Relaxed structures from a DFT study of a Si vacancy near the interface of HfO2 on Si(001)

They can include metastable forms and reference structures, such as a clean host or a free molecule. Learned potentials proposed many of the starting structures, and made any amorphous part.

A periodic cell (H8Hf78O180Si207, charge -2), relaxed in HSE06:
473
Lattice="10.8885 10.8885 0 -10.8885 10.8885 0 -0.3885 -0.5417 31.6355" pbc="T T T"
O -4.312 9.611 0.032
O 6.584 9.617 0.047
O 1.414 9.36 0.183
O 1.411 20.248 0.186
O 1.246 4.146 0.319
O 1.245 15.037 0.321
Si -3.195 8.398 0.419
Si 7.696 8.399 0.428
Si 0.222 10.464 0.418
Si 0.222 21.354 0.427
Si -5.39 10.778 0.538
Si 2.445 3.056 0.581
Si 5.518 10.79 0.564
Si 2.442 13.944 0.582
Si 0.03 5.184 0.68
Si 2.477 8.241 0.73
Si 0.026 16.073 0.68
Si 2.471 19.126 0.733
Si -3.371 14.061 0.81
Si 7.525 14.054 0.83
Si -4.994 15.838 0.753
Si 5.9 15.831 0.756
Si 1.282 1.302 1.721
Si -1.488 9.464 1.733
Si 9.404 9.461 1.744
Si 1.277 12.189 1.717
Si -4.139 6.789 1.915
Si 6.748 6.788 1.919
Si -6.879 9.526 1.913
Si 4.012 9.53 1.917
Si -1.512 4.035 1.992
Si 4.038 4.075 1.956
Si 1.211 6.748 1.989
Si -4.243 12.24 1.975
Si 6.66 12.237 2.012
Si -1.52 14.92 1.982
Si 4.037 14.961 1.957
Si 1.206 17.635 1.992
Si -0.095 2.596 3.205
Si -0.191 8.14 3.244
Si 8.123 10.836 3.22
Si -8.277 10.9 3.223
Si -2.778 10.85 3.191
Si 2.605 10.899 3.221
Si -0.106 13.482 3.198
Si 2.653 5.426 3.301
Si -2.786 5.478 3.34
Si -5.545 8.121 3.264
Si 5.341 8.117 3.269
Si 2.648 16.314 3.301
Si -2.791 16.358 3.339
Si -0.19 19.024 3.255
Si -5.611 13.549 3.356
Si 5.274 13.553 3.368
Si 1.267 4.003 4.581
Si -4.201 4.073 4.635
Si -4.156 9.498 4.577
Si 1.217 9.513 4.566
Si 6.733 9.477 4.595
Si -1.456 12.178 4.612
Si 9.451 12.178 4.625
Si -4.2 14.949 4.635
Si 1.252 14.891 4.574
Si 1.225 20.401 4.568
Si -6.916 6.796 4.657
Si -1.448 6.801 4.702
Si 3.977 6.787 4.665
Si -6.955 12.194 4.685
Si 3.921 12.195 4.686
Si -1.45 17.676 4.704
Si -0.096 -0.054 6.005
Si -2.823 2.677 5.954
Si 2.593 2.682 6.021
Si -5.563 5.42 6.01
Si -0.07 5.385 5.968
Si 5.328 5.398 6.016
Si 2.577 8.149 5.961
Si 8.04 8.121 6.026
Si -8.306 8.156 5.968
Si -2.841 8.16 6.005
Si -5.534 10.829 5.971
Si -0.124 10.832 5.991
Si 5.345 10.823 5.965
Si -2.831 13.556 5.965
Si 2.568 13.569 6.014
Si -0.084 16.26 5.98
Si -1.459 4.036 7.309
Si -4.199 6.793 7.35
Si 1.259 6.758 7.349
Si -6.911 9.482 7.328
Si 3.966 9.476 7.319
Si 6.688 12.208 7.325
Si -1.466 14.904 7.332
Si 1.251 17.648 7.339
Si 1.26 1.308 7.375
Si 3.977 4.027 7.385
Si 6.699 6.727 7.388
Si -1.485 9.495 7.381
Si 9.405 9.488 7.36
Si -4.185 12.192 7.351
Si 1.213 12.2 7.358
Si 3.949 14.938 7.353
Si -0.114 2.686 8.691
Si -2.811 5.417 8.655
Si 2.614 5.4 8.729
Si -5.565 8.139 8.716
Si -0.122 8.109 8.711
Si 5.307 8.101 8.69
Si -8.228 10.849 8.718
Si 2.596 10.83 8.671
Si 8.035 10.851 8.712
Si -5.544 13.534 8.742
Si -0.149 13.547 8.727
Si 5.319 13.564 8.696
Si -2.835 16.207 8.739
Si 2.597 16.297 8.726
Si -0.136 18.995 8.7
Si -2.85 10.842 8.759
Si -1.486 1.347 10.043
Si -4.192 4.084 10
Si -9.636 9.486 10.016
Si 1.247 9.483 10.05
Si 6.641 9.477 10.049
Si 3.92 12.201 10.036
Si 1.246 4.02 10.077
Si 3.999 6.737 10.086
Si -6.919 6.773 10.067
Si -1.49 6.751 10.071
Si -4.231 9.477 10.123
Si -6.856 12.156 10.142
Si -1.476 12.192 10.124
Si 1.214 14.921 10.066
Si -1.495 17.616 10.06
Si -4.142 14.801 10.158
Si -0.093 -0.015 11.361
Si 2.619 2.648 11.431
Si -2.835 2.751 11.368
Si 5.363 5.336 11.423
Si -5.545 5.402 11.406
Si -0.106 5.397 11.426
Si -8.303 8.139 11.395
Si -2.827 8.119 11.438
Si 2.611 8.117 11.393
Si 7.977 8.067 11.385
Si -0.14 10.78 11.44
Si 5.258 10.839 11.401
Si 2.56 13.544 11.424
Si -0.147 16.267 11.443
Si -5.473 10.861 11.604
Si -2.84 13.389 11.635
Si 9.385 9.482 12.592
Si 6.61 12.31 12.629
Si 3.962 14.914 12.723
Si 1.264 17.639 12.739
Si 1.229 1.322 12.812
Si -1.491 4.07 12.806
Si 1.3 6.739 12.757
Si 6.657 6.706 12.832
Si -4.233 6.765 12.806
Si -6.981 9.477 12.796
Si 3.904 9.482 12.807
Si -1.657 9.621 12.803
Si 1.185 12.205 12.808
Si -6.852 14.84 12.78
Si -1.485 14.907 12.842
Si -3.945 11.873 13.295
Si 8.011 10.922 13.805
Si -0.186 8.17 13.874
Si -0.175 19.027 13.963
Si 2.708 5.364 14.107
Si 5.235 8.07 14.148
Si 5.294 13.58 14.128
Si 2.676 16.293 14.105
Si -0.1 2.733 14.177
Si -2.871 5.397 14.191
Si -5.62 8.141 14.16
Si -8.316 10.863 14.209
Si 2.549 10.866 14.192
Si -5.519 13.488 14.198
Si -0.134 13.576 14.236
Si -2.876 16.229 14.233
Si -4.22 9.915 14.846
Si -1.903 12.204 15.008
Si 6.692 9.59 15.144
Si -1.628 1.321 15.286
Si -1.454 6.869 15.357
Si -9.75 9.422 15.422
Si 1.059 9.473 15.38
Si -1.408 17.652 15.405
Si 1.286 4.148 15.531
Si 1.33 14.978 15.523
Si -4.264 4.03 15.571
Si -6.932 6.747 15.605
Si 3.901 6.744 15.644
Si -6.965 12.242 15.606
Si 3.975 12.203 15.556
Si -4.304 14.929 15.652
Si -2.851 8.559 16.198
Si 8.124 8.344 16.425
Si -0.691 10.73 16.383
Si 10.335 10.596 16.543
Si 1.944 7.687 16.618
Si 2.009 18.505 16.634
Si 0.281 5.952 16.686
Si -5.348 10.904 16.696
Si 5.564 10.884 16.73
Si -3.187 13.173 16.744
Si 0.357 16.763 16.7
Si 7.693 13.182 16.755
Si 2.88 3.022 16.911
Si 2.952 13.891 16.886
Si -5.714 5.228 17.048
Si 5.13 5.236 17.114
O -4.014 7.928 17.114
O -1.788 9.594 17.091
O 9.183 9.492 17.199
O 6.997 7.668 17.339
O -4.254 12.003 17.313
O 6.652 12 17.307
O 4.017 4.056 17.611
O 4.079 14.939 17.584
H -2.498 2.832 17.948
O -5.89 9.926 17.943
O -0.355 11.399 17.884
H -2.468 13.66 17.948
O -0.3 0.429 18.008
H 2.172 8.076 18.028
O 5.01 9.911 17.955
H 2.192 18.935 18.037
O -0.04 5.457 18.197
O -0.022 16.344 18.216
O 2.349 2.386 18.331
O 2.402 13.266 18.303
O -5.068 5.834 18.437
O 5.724 5.794 18.546
Hf -4.909 8.046 18.914
Hf 5.967 8.02 19.019
Hf -1.676 10.255 19.189
Hf 9.215 10.24 19.285
Hf 0.977 1.406 19.438
O -3.174 8.989 19.351
O 7.708 8.995 19.414
Hf 0.962 12.303 19.366
O -6.972 7.914 19.545
O -9.225 10.312 19.528
O 1.652 10.33 19.468
O 3.892 7.913 19.565
Hf -7.213 10.016 19.671
Hf 3.655 10.015 19.666
O -0.33 13.752 19.749
O -0.335 2.851 19.764
O -2.315 6.173 19.822
Hf -0.787 4.876 19.924
O -2.824 11.769 19.859
O 8.065 11.788 19.871
O -6.599 11.977 19.939
O 4.299 11.966 19.93
Hf -0.798 15.766 19.931
O -2.333 17.06 19.85
O -4.956 13.921 20.037
O 5.937 13.919 20.013
Hf 3.896 14.079 20.127
O -0.802 8.789 20.235
Hf -6.991 14.083 20.152
O -0.788 19.651 20.291
Hf -4.079 4.999 20.397
Hf -4.088 15.871 20.425
O 2.45 4.587 20.478
O 2.453 15.478 20.456
O -2.41 3.799 20.601
O -5.416 9.77 20.6
O 5.463 9.757 20.606
O -2.414 14.675 20.602
O -4.383 7.165 20.669
O 6.499 7.161 20.75
O -0.413 11.291 20.695
Hf -4.668 11.821 20.739
Hf 6.217 11.824 20.744
O -0.419 0.394 20.763
O 4.785 5.088 21.034
O 2.046 12.881 21.006
O 4.789 15.978 20.98
O 2.05 1.987 21.056
Hf 3.308 6.636 21.112
Hf -2.531 7.877 21.116
Hf 3.328 17.525 21.093
Hf -2.518 18.751 21.164
Hf -1.699 2.038 21.333
Hf -1.693 12.912 21.314
Hf -10.046 9.587 21.448
Hf 0.812 9.598 21.414
O 0.311 5.281 21.525
O 1.477 7.663 21.542
O 0.313 16.173 21.522
O -7.959 10.092 21.613
O 2.895 10.1 21.581
O 1.497 18.544 21.561
O -3.302 9.892 21.876
O 7.599 9.89 21.892
O -3.575 12.835 22.15
O 7.304 12.844 22.151
O -6.898 13.808 22.212
O 3.992 13.805 22.185
Hf 1.642 14.702 22.234
Hf 1.64 3.818 22.266
O -6.482 7.678 22.293
O 4.377 7.698 22.307
O -4.025 4.989 22.446
O -1.784 6.378 22.394
O -1.777 17.249 22.419
O -0.252 2.825 22.542
O -0.249 13.709 22.521
O -4.018 15.856 22.475
O -5.657 11.405 22.621
O 5.227 11.397 22.615
Hf -5.213 9.126 22.711
Hf 5.681 9.116 22.718
Hf -7.701 11.788 22.698
Hf 3.181 11.787 22.673
O -0.744 8.748 22.794
O -0.738 19.628 22.834
O 3.01 5.456 22.919
O 3.022 16.335 22.904
Hf 0.124 6.775 22.967
Hf 0.136 17.657 22.982
O -3.509 7.973 23.231
O 1.03 10.628 23.237
Hf -5.899 15.432 23.195
Hf 4.996 15.428 23.174
O 7.391 7.972 23.256
O -9.851 10.625 23.258
O -1.686 11.651 23.38
O 9.185 11.663 23.408
O 2.01 13.143 23.631
O 2.009 2.256 23.659
Hf -2.3 9.754 23.686
Hf 8.594 9.756 23.707
O 0.835 5.05 24.039
Hf -3.089 6.025 23.991
Hf 0.183 12.373 24.05
O 0.843 15.936 24.038
Hf -3.088 16.906 24.011
Hf 0.183 1.481 24.063
Hf -4.122 12.396 24.055
Hf 6.774 12.395 24.059
O 1.604 7.726 24.319
O 5.983 14.148 24.323
O 1.615 18.609 24.329
O -4.26 10.374 24.411
O 6.623 10.374 24.416
O 3.295 10.648 24.433
O -4.918 14.145 24.35
O -5.191 5.992 24.498
O 5.7 5.998 24.508
O -7.597 10.648 24.455
O -5.936 8.583 24.734
O 4.955 8.581 24.736
O -0.988 6.655 24.814
O -0.983 17.541 24.831
Hf 2.587 5.988 24.923
Hf 2.599 16.863 24.917
O 3.641 4.241 25.08
O 3.646 15.116 25.075
O -2.375 4.424 25.197
Hf -9.253 9.589 25.204
Hf 1.634 9.597 25.181
O -2.37 15.309 25.203
O 0.212 2.854 25.523
O 0.214 13.744 25.516
O -5.78 12.251 25.589
O 5.109 12.259 25.583
Hf -0.414 4.797 25.744
O -2.072 9.606 25.68
O 8.81 9.605 25.698
O -2.93 12.406 25.749
Hf -0.405 15.687 25.748
O -3.268 7.033 25.838
Hf -6.092 10.284 25.837
Hf 4.801 10.288 25.826
O -10.172 11.297 25.773
O 0.722 11.303 25.761
O 7.951 12.406 25.762
O -3.269 17.913 25.861
Hf -5.242 7.255 26.091
Hf 5.644 7.259 26.103
Hf -6.547 13.886 26.413
Hf 4.335 13.882 26.421
O 1.378 5.628 26.516
O -7.259 6.803 26.485
O 3.623 6.811 26.489
Hf -1.495 7.772 26.54
O 1.388 16.512 26.516
Hf -1.497 18.658 26.556
O 0.314 8.735 26.675
O -7.831 9.464 26.714
O 3.056 9.47 26.693
O 0.317 19.618 26.689
Hf -3.121 3.292 26.846
Hf -3.119 14.179 26.843
O -4.98 15.07 26.895
O 5.906 15.064 26.893
O -4.691 9.193 27.031
O 6.186 9.195 27.037
Hf 0.457 1.822 27.341
O 2.474 2.687 27.35
O -1.136 3.384 27.343
Hf -2.896 10.765 27.285
Hf 7.995 10.77 27.303
Hf 0.454 12.711 27.334
O 2.469 13.576 27.35
O -1.134 14.27 27.341
O -1.005 5.991 27.497
O -0.999 16.877 27.504
O -1.077 11.367 27.849
O -1.074 0.481 27.861
O -6.411 11.204 27.934
O 4.473 11.212 27.935
O -3.772 12.6 28.024
O 7.121 12.606 28.039
Hf 2.266 6.593 28.087
O -4.84 6.745 28.136
Hf 2.274 17.487 28.086
O 6.034 6.751 28.15
O -1.999 8.889 28.196
O 8.893 8.891 28.209
O -9.468 11.085 28.527
O 1.415 11.085 28.518
Hf 3.077 9.888 28.644
O -3.085 4.347 28.723
O 3.634 5.262 28.705
Hf -0.099 9.708 28.673
Hf -7.801 9.888 28.672
O -3.085 15.232 28.723
O 3.636 16.155 28.71
Hf -0.093 20.597 28.684
O -6.18 13.829 28.754
O 4.702 13.832 28.753
Hf -5.074 4.879 28.887
O -9.254 8.411 28.925
O 1.629 8.409 28.912
Hf -5.073 15.767 28.889
Hf -0.843 4.609 29.02
Hf -0.839 15.494 29.021
O 0.492 2.947 29.087
O -3.937 10.447 29.142
O 6.948 10.448 29.147
O 0.491 13.834 29.086
Hf 2.466 3.583 29.182
O 1.161 5.321 29.177
Hf -4.506 8.493 29.19
Hf 6.373 8.499 29.203
Hf 2.464 14.474 29.182
O 1.164 16.211 29.174
Hf -5.26 12.042 29.273
Hf 5.626 12.046 29.279
O -6.464 8.59 29.356
O 4.418 8.62 29.376
O -3.386 7.389 30.516
O 7.497 7.392 30.523
O -0.626 10.193 30.529
O 10.262 10.197 30.539
O -5.465 4.792 30.82
O -6.227 11.043 30.815
O -8.125 13.293 30.758
O 2.759 13.294 30.757
O -5.476 15.693 30.819
O -1.084 5.064 30.936
O 4.702 11.082 30.853
O -1.084 15.956 30.935
H 7.345 13.132 31.001
H -3.552 13.15 30.977
H 2.728 7.019 31.205
H 2.721 17.902 31.209
